Relaxed structures from a DFT study of the reaction HfCl3* → HfCl2* + Cl* (further dissociation; following HfCl4 → HfCl3* + Cl*; the grafted Hf is bonded to three O of the surface) on bare anatase TiO2(101)

They can include metastable forms and reference structures, such as a clean host or a free molecule. Learned potentials proposed many of the starting structures, and made any amorphous part.

A slab (Cl4HfO96Ti48), relaxed in r2SCAN+rVV10 with the first 36 atoms held:
149
Lattice="11.3252 0 0 0 10.2475 0 0 0 27.5" pbc="T T F"
O 3.773 1.525 6
O 7.548 1.525 6
O 11.323 1.525 6
O 1.885 6.649 6
O 5.661 6.649 6
O 9.436 6.649 6
O 1.886 3.627 6.66
O 5.661 3.627 6.66
O 9.436 3.627 6.66
O 3.773 8.751 6.66
O 7.548 8.751 6.66
O 11.323 8.751 6.66
Ti 3.774 3.12 6.878
Ti 7.549 3.12 6.878
Ti 11.324 3.12 6.878
Ti 1.886 8.243 6.878
Ti 5.661 8.243 6.878
Ti 9.436 8.243 6.878
Ti 3.773 0.345 7.408
Ti 7.548 0.345 7.408
Ti 11.323 0.345 7.408
O 3.773 5.083 7.402
O 7.548 5.083 7.402
O 11.323 5.083 7.402
Ti 1.885 5.469 7.408
Ti 5.66 5.469 7.408
Ti 9.435 5.469 7.408
O 1.886 10.207 7.402
O 5.661 10.207 7.402
O 9.436 10.207 7.402
O 3.773 2.171 8.378
O 7.549 2.171 8.378
O 11.324 2.171 8.378
O 1.886 7.295 8.378
O 5.661 7.295 8.378
O 9.436 7.295 8.378
O 1.885 5.048 9.448
O 5.663 5.046 9.449
O 9.435 5.042 9.454
O -0.001 10.158 9.462
O 3.772 10.157 9.464
O 7.549 10.161 9.453
Ti 3.776 1.638 10.313
Ti -0.001 1.66 10.322
Ti 7.544 1.671 10.321
Ti 1.886 6.81 10.309
Ti 5.66 6.801 10.317
Ti 9.439 6.793 10.309
O 1.887 2.065 10.372
O 5.659 2.067 10.371
O 9.436 2.063 10.373
O 3.772 7.198 10.373
O 7.552 7.196 10.372
O 11.322 7.198 10.372
O 3.772 3.568 10.933
O 7.549 3.563 10.934
O 11.323 3.563 10.927
Ti 1.892 3.94 10.974
Ti 5.652 3.948 10.985
Ti 9.438 3.934 10.998
O 1.883 8.688 10.963
O 5.664 8.688 10.957
O 9.438 8.689 10.957
Ti 7.551 9.076 10.996
Ti 11.32 9.077 11.02
Ti 3.775 9.061 11.056
O 3.777 0.61 11.849
O 7.548 0.611 11.845
O 1.887 5.75 11.84
O 5.654 5.745 11.84
O 9.446 5.735 11.844
O 11.319 0.609 11.854
O 1.864 3.557 12.934
O 5.672 3.553 12.942
O 9.442 3.53 12.964
O -0.001 8.65 13.005
O 3.77 8.653 13.002
O 7.551 8.659 12.969
Ti 3.781 0.14 13.81
Ti 7.537 0.202 13.812
Ti 11.321 0.184 13.833
Ti 5.659 5.345 13.793
Ti 9.445 5.335 13.764
Ti 1.888 5.377 13.756
O 1.885 0.58 13.854
O 5.661 0.567 13.869
O 9.436 0.584 13.867
O 3.771 5.726 13.882
O 7.555 5.725 13.851
O 11.324 5.729 13.88
O 3.778 2.096 14.35
O 7.541 2.077 14.419
Ti 1.904 2.457 14.418
O 0 2.072 14.464
Ti 9.434 2.447 14.51
Ti 5.644 2.482 14.457
O 1.879 7.2 14.502
O 5.665 7.205 14.463
O 9.44 7.202 14.468
Ti 7.553 7.604 14.491
Ti 11.317 7.613 14.569
Ti 3.779 7.568 14.676
O 5.668 4.242 15.325
O 9.44 4.246 15.323
O 1.895 4.252 15.309
O 3.763 9.393 15.388
O 7.564 9.372 15.36
O 11.319 9.387 15.388
O 2.001 2.031 16.369
O 5.599 2.006 16.397
O 7.543 7.15 16.443
O 9.366 2.012 16.471
O 3.798 7.153 16.532
O 11.292 7.184 16.548
Ti 9.436 3.908 17.241
Ti 1.91 3.965 17.201
Ti 5.652 3.87 17.34
O 0.009 4.284 17.282
O 3.766 4.244 17.372
O 7.557 4.226 17.359
Ti 3.791 8.854 17.407
Ti 7.506 8.951 17.377
O 5.658 9.33 17.422
O 1.867 9.381 17.402
O 9.469 9.439 17.444
Ti 0.009 8.926 17.454
Ti 1.984 1.032 17.818
Ti 5.61 1.099 17.917
Ti 7.544 6.192 17.948
Ti 9.314 1.008 18.022
O 1.875 5.717 18.048
O 7.498 0.597 18.093
O 5.693 5.69 18.12
O 9.421 5.697 18.097
Ti 11.317 6.169 18.105
O 3.775 0.579 18.166
O 0.085 0.739 18.282
Ti 3.784 6.092 18.402
O 1.721 2.688 18.768
O 5.67 2.692 18.761
O 9.651 2.803 18.768
O 7.567 7.809 18.797
O 0.008 7.826 18.892
O 3.754 7.847 18.9
Hf 0.039 2.381 19.849
Cl 11.312 4.771 20.443
Cl 3.729 5.194 20.432
Cl 9.539 0.632 20.481
Cl 1.158 1.599 21.745

A slab (Cl4HfO96Ti48), relaxed in r2SCAN+rVV10 with the first 36 atoms held:
149
Lattice="11.3252 0 0 0 10.2475 0 0 0 27.5" pbc="T T F"
O 3.773 1.525 6
O 7.548 1.525 6
O 11.323 1.525 6
O 1.885 6.649 6
O 5.661 6.649 6
O 9.436 6.649 6
O 1.886 3.627 6.66
O 5.661 3.627 6.66
O 9.436 3.627 6.66
O 3.773 8.751 6.66
O 7.548 8.751 6.66
O 11.323 8.751 6.66
Ti 3.774 3.12 6.878
Ti 7.549 3.12 6.878
Ti 11.324 3.12 6.878
Ti 1.886 8.243 6.878
Ti 5.661 8.243 6.878
Ti 9.436 8.243 6.878
Ti 3.773 0.345 7.408
Ti 7.548 0.345 7.408
Ti 11.323 0.345 7.408
O 3.773 5.083 7.402
O 7.548 5.083 7.402
O 11.323 5.083 7.402
Ti 1.885 5.469 7.408
Ti 5.66 5.469 7.408
Ti 9.435 5.469 7.408
O 1.886 10.207 7.402
O 5.661 10.207 7.402
O 9.436 10.207 7.402
O 3.773 2.171 8.378
O 7.549 2.171 8.378
O 11.324 2.171 8.378
O 1.886 7.295 8.378
O 5.661 7.295 8.378
O 9.436 7.295 8.378
O 1.881 5.043 9.45
O 5.664 5.044 9.45
O 9.435 5.036 9.467
O 0.001 10.163 9.454
O 3.773 10.16 9.461
O 7.549 10.166 9.452
Ti 3.776 1.643 10.31
Ti 7.546 1.674 10.318
Ti 11.32 1.667 10.317
Ti 1.89 6.808 10.307
Ti 5.663 6.799 10.318
Ti 9.438 6.773 10.309
O 1.884 2.068 10.373
O 5.66 2.07 10.37
O 9.436 2.07 10.377
O 3.774 7.195 10.373
O 7.553 7.191 10.373
O 11.323 7.189 10.373
O 3.773 3.568 10.936
O 7.548 3.564 10.948
O 1.884 8.687 10.95
O 5.664 8.689 10.948
O 9.438 8.689 10.938
O 11.322 3.561 10.951
Ti 1.892 3.938 10.981
Ti 5.652 3.949 10.99
Ti 9.435 3.932 11.043
Ti 7.555 9.072 10.992
Ti 11.316 9.067 11.001
Ti 3.776 9.061 11.051
O 3.777 0.615 11.845
O 7.556 0.618 11.845
O 11.309 0.61 11.845
O 1.899 5.747 11.841
O 5.654 5.745 11.844
O 9.441 5.736 11.855
O 1.877 3.554 12.948
O 5.666 3.55 12.947
O 9.429 3.535 13.013
O 3.775 8.662 12.995
O 7.556 8.669 12.954
O 11.322 8.652 12.97
Ti 3.777 0.157 13.8
Ti 7.542 0.221 13.797
Ti 11.317 0.195 13.794
O 1.88 0.595 13.837
Ti 5.667 5.345 13.799
Ti 9.448 5.302 13.781
Ti 1.892 5.375 13.751
O 5.66 0.58 13.867
O 9.439 0.592 13.892
O 0 5.731 13.85
O 3.77 5.705 13.914
O 7.564 5.709 13.871
O 3.771 2.104 14.372
Ti 1.893 2.454 14.44
O 5.667 7.21 14.435
O 9.442 7.213 14.438
O 7.546 2.078 14.452
O 11.324 2.065 14.473
Ti 5.644 2.484 14.465
O 1.884 7.204 14.47
Ti 7.564 7.604 14.471
Ti 11.312 7.598 14.519
Ti 9.442 2.425 14.634
Ti 3.779 7.572 14.662
O 5.697 4.248 15.329
O 1.809 4.264 15.326
O 0.012 9.374 15.344
O 7.569 9.377 15.339
O 9.524 4.274 15.392
O 3.732 9.408 15.376
O 1.978 2.042 16.392
O 5.58 2.03 16.401
O 7.553 7.167 16.412
O 9.391 2.055 16.537
O 3.796 7.185 16.513
O 11.288 7.162 16.506
Ti 1.985 3.992 17.197
Ti 9.388 3.848 17.279
Ti 5.671 3.886 17.342
O 3.795 4.285 17.327
Ti 11.316 8.875 17.317
Ti 7.503 9.004 17.328
O 7.559 4.228 17.397
Ti 3.767 8.916 17.384
O 5.646 9.336 17.385
O 1.804 9.455 17.416
O 9.521 9.496 17.413
O 0.022 4.082 17.656
Ti 1.969 1.091 17.881
Ti 5.608 1.113 17.914
Ti 7.564 6.242 17.929
O 7.482 0.61 18.025
O 9.437 5.725 18.035
O 1.876 5.757 17.954
O 5.702 5.732 18.081
O 3.776 0.574 18.166
Ti 11.307 6.196 18.166
Ti 9.33 0.961 18.274
Ti 3.795 6.153 18.348
O 0.084 1.022 18.395
O 5.661 2.708 18.76
O 1.975 2.783 18.797
O 11.322 7.849 18.848
O 7.584 7.854 18.758
O 9.484 2.806 18.929
O 3.726 7.895 18.869
Hf 0.1 2.856 19.564
Cl 9.244 0.201 20.387
Cl 3.716 5.247 20.379
Cl 0.017 5.185 20.463
Cl 0.607 1.996 21.67

A slab (Cl4HfO96Ti48), relaxed in r2SCAN+rVV10 with the first 36 atoms held:
149
Lattice="11.3252 0 0 0 10.2475 0 0 0 27.5" pbc="T T F"
O 3.773 1.525 6
O 7.548 1.525 6
O 11.323 1.525 6
O 1.885 6.649 6
O 5.661 6.649 6
O 9.436 6.649 6
O 1.886 3.627 6.66
O 5.661 3.627 6.66
O 9.436 3.627 6.66
O 3.773 8.751 6.66
O 7.548 8.751 6.66
O 11.323 8.751 6.66
Ti 3.774 3.12 6.878
Ti 7.549 3.12 6.878
Ti 11.324 3.12 6.878
Ti 1.886 8.243 6.878
Ti 5.661 8.243 6.878
Ti 9.436 8.243 6.878
Ti 3.773 0.345 7.408
Ti 7.548 0.345 7.408
Ti 11.323 0.345 7.408
O 3.773 5.083 7.402
O 7.548 5.083 7.402
O 11.323 5.083 7.402
Ti 1.885 5.469 7.408
Ti 5.66 5.469 7.408
Ti 9.435 5.469 7.408
O 1.886 10.207 7.402
O 5.661 10.207 7.402
O 9.436 10.207 7.402
O 3.773 2.171 8.378
O 7.549 2.171 8.378
O 11.324 2.171 8.378
O 1.886 7.295 8.378
O 5.661 7.295 8.378
O 9.436 7.295 8.378
O 9.44 5.042 9.449
O 7.547 10.164 9.448
O 1.886 5.038 9.469
O 5.66 5.044 9.45
O -0.001 10.162 9.454
O 3.772 10.162 9.465
Ti 3.774 1.64 10.311
Ti 0.007 1.667 10.316
Ti 7.543 1.676 10.317
Ti 1.888 6.771 10.308
Ti 5.655 6.8 10.317
Ti 9.437 6.809 10.307
O 1.888 2.067 10.38
O 5.66 2.069 10.37
O 9.439 2.07 10.369
O -0.001 7.19 10.373
O 3.769 7.191 10.38
O 7.548 7.196 10.367
O 3.773 3.567 10.942
O 7.549 3.565 10.939
O 1.883 8.688 10.946
O 5.66 8.689 10.948
O 9.437 8.689 10.943
O 0.002 3.561 10.95
Ti 1.897 3.928 11.048
Ti 5.65 3.949 10.989
Ti 9.44 3.94 10.978
Ti 0.009 9.067 11.001
Ti 7.543 9.075 10.987
Ti 3.763 9.057 11.056
O 0.011 0.609 11.845
O 7.547 0.613 11.836
O 5.653 5.744 11.844
O 9.431 5.745 11.838
O 3.769 0.619 11.854
O 1.887 5.74 11.86
O 5.653 3.55 12.947
O 1.898 3.539 13.006
O 9.448 3.552 12.951
O 0.005 8.653 12.973
O 3.763 8.663 12.991
O 7.545 8.668 12.959
Ti 0.014 0.195 13.794
Ti 3.775 0.162 13.8
Ti 7.54 0.216 13.797
O 9.445 0.601 13.834
Ti 1.882 5.306 13.779
Ti 5.649 5.346 13.796
Ti 9.44 5.373 13.751
O 11.321 5.734 13.849
O 1.887 0.587 13.892
O 5.66 0.58 13.866
O 3.758 5.699 13.913
O 7.552 5.717 13.872
O 3.778 2.088 14.447
O 7.552 2.095 14.378
Ti 9.445 2.456 14.441
O 5.658 7.211 14.43
O 9.434 7.212 14.442
O 0.001 2.066 14.471
Ti 5.644 2.485 14.465
O 1.877 7.206 14.477
Ti 0.012 7.6 14.524
Ti 7.54 7.617 14.483
Ti 1.895 2.423 14.631
Ti 3.756 7.561 14.652
O 5.659 4.249 15.328
O 9.501 4.269 15.335
O 7.588 9.392 15.348
O 11.316 9.377 15.347
O 1.779 4.267 15.381
O 3.755 9.393 15.368
O 5.729 2.027 16.401
O 9.355 2.04 16.398
O 7.525 7.176 16.428
O 1.948 2.058 16.525
O 3.791 7.179 16.504
O 11.307 7.166 16.51
Ti 9.37 3.963 17.209
Ti 1.958 3.878 17.264
Ti 5.632 3.886 17.34
Ti 0.009 8.88 17.322
Ti 3.809 8.93 17.344
O 3.772 4.253 17.369
O 7.538 4.254 17.352
Ti 7.542 8.979 17.378
O 5.693 9.333 17.389
O 1.809 9.486 17.42
O 9.514 9.458 17.411
O 11.291 4.078 17.655
Ti 5.699 1.115 17.917
Ti 9.378 1.088 17.888
Ti 7.521 6.226 17.93
O 3.852 0.613 18.036
O 1.857 5.749 17.992
O 9.42 5.732 17.988
O 5.677 5.728 18.083
O 7.55 0.563 18.17
Ti 2.035 0.969 18.24
Ti 0.023 6.198 18.168
Ti 3.754 6.167 18.349
O 11.239 1.014 18.377
O 5.665 2.709 18.761
O 9.361 2.771 18.816
O 7.603 7.825 18.793
O 3.735 7.916 18.839
O 1.851 2.819 18.895
O 0.01 7.852 18.85
Hf 11.257 2.83 19.567
Cl 2.041 0.267 20.385
Cl 3.714 5.297 20.398
Cl 11.274 5.172 20.454
Cl 10.687 2.005 21.674

A slab (Cl4HfO96Ti48), relaxed in r2SCAN+rVV10 with the first 36 atoms held:
149
Lattice="11.3252 0 0 0 10.2475 0 0 0 27.5" pbc="T T F"
O 3.773 1.525 6
O 7.548 1.525 6
O 11.323 1.525 6
O 1.886 6.649 6
O 5.661 6.649 6
O 9.436 6.649 6
O 1.886 3.627 6.66
O 5.661 3.627 6.66
O 9.436 3.627 6.66
O 3.773 8.751 6.66
O 7.548 8.751 6.66
O 11.323 8.751 6.66
Ti 3.774 3.12 6.878
Ti 7.549 3.12 6.878
Ti 11.324 3.12 6.878
Ti 1.886 8.243 6.878
Ti 5.661 8.243 6.878
Ti 9.436 8.243 6.878
Ti 3.773 0.345 7.408
Ti 7.548 0.345 7.408
Ti 11.323 0.345 7.408
O 3.773 5.083 7.402
O 7.548 5.083 7.402
O 11.324 5.083 7.402
Ti 1.885 5.469 7.408
Ti 5.66 5.469 7.408
Ti 9.435 5.469 7.408
O 1.886 10.207 7.402
O 5.661 10.207 7.402
O 9.436 10.207 7.402
O 3.774 2.171 8.378
O 7.549 2.171 8.378
O 11.324 2.171 8.378
O 1.886 7.295 8.378
O 5.661 7.295 8.378
O 9.436 7.295 8.378
O 1.885 5.047 9.448
O 5.661 5.05 9.449
O 9.438 5.047 9.448
O 3.774 10.156 9.467
O 7.548 10.157 9.467
O 11.323 10.157 9.456
Ti 3.78 1.638 10.313
Ti 7.543 1.637 10.313
Ti 11.324 1.666 10.318
Ti 1.891 6.811 10.306
Ti 5.662 6.8 10.317
Ti 9.433 6.809 10.306
O 1.887 2.064 10.371
O 5.661 2.063 10.371
O 9.435 2.063 10.371
O 3.773 7.198 10.376
O 7.55 7.198 10.376
O 11.323 7.197 10.37
O 3.774 3.567 10.924
O 7.549 3.567 10.924
O 11.324 3.561 10.929
Ti 1.896 3.935 10.971
Ti 5.661 3.943 10.983
Ti 9.426 3.935 10.972
O 1.884 8.687 10.961
O 5.662 8.687 10.966
O 9.438 8.687 10.962
Ti 11.323 9.074 11.008
Ti 3.777 9.064 11.062
Ti 7.545 9.063 11.064
O 11.324 0.607 11.846
O 1.894 5.747 11.839
O 5.661 5.748 11.846
O 9.429 5.746 11.84
O 3.776 0.614 11.853
O 7.546 0.613 11.853
O 1.886 3.554 12.941
O 5.661 3.553 12.932
O 9.436 3.553 12.942
O -0.001 8.648 12.99
O 3.776 8.656 13.008
O 7.547 8.656 13.009
Ti 1.891 5.374 13.743
Ti 9.434 5.375 13.744
Ti 3.786 0.144 13.816
Ti 7.537 0.146 13.816
Ti -0.001 0.183 13.809
O 1.884 0.578 13.847
O 9.439 0.579 13.847
Ti 5.663 5.348 13.79
O -0.001 5.743 13.848
O 5.661 0.559 13.874
O 3.765 5.711 13.908
O 7.557 5.711 13.909
O -0.001 2.066 14.427
O 3.774 2.091 14.379
O 7.548 2.091 14.38
Ti 1.897 2.445 14.423
Ti 9.423 2.445 14.424
Ti 5.66 2.472 14.442
O 1.882 7.205 14.477
O 5.661 7.2 14.483
O 9.441 7.204 14.477
Ti -0.001 7.601 14.545
Ti 3.777 7.569 14.682
Ti 7.546 7.57 14.682
O 5.661 4.229 15.31
O 1.805 4.251 15.325
O 9.518 4.252 15.325
O -0.001 9.382 15.375
O 3.744 9.401 15.397
O 7.578 9.401 15.397
O 1.96 2.017 16.386
O 5.661 2 16.381
O 9.363 2.017 16.387
O 3.768 7.176 16.528
O 7.555 7.177 16.528
O 11.324 7.158 16.525
Ti 1.971 3.951 17.184
Ti 9.352 3.951 17.185
Ti 5.661 3.878 17.308
O 3.773 4.228 17.337
O 7.55 4.227 17.338
Ti -0.001 8.859 17.364
Ti 3.799 8.9 17.411
Ti 7.524 8.9 17.411
O 5.662 9.328 17.445
O 1.814 9.423 17.463
O 9.509 9.423 17.463
O 11.324 4.041 17.628
Ti 1.979 1.057 17.867
Ti 5.661 1.102 17.906
Ti 9.344 1.057 17.867
O 1.865 5.711 17.961
O 5.661 5.722 18.034
O 9.457 5.711 17.962
O 3.786 0.595 18.121
O 7.538 0.595 18.121
Ti 11.324 6.166 18.162
O -0.001 0.944 18.325
Ti 3.789 6.125 18.35
Ti 7.533 6.126 18.35
O 5.661 2.704 18.733
O 1.908 2.709 18.818
O 9.416 2.708 18.82
O 11.324 7.806 18.878
O 3.739 7.866 18.887
O 7.583 7.867 18.887
Hf 0 2.808 19.495
Cl 3.72 5.205 20.372
Cl 7.6 5.208 20.372
Cl 0 5.092 20.458
Cl 0.013 1.692 21.546
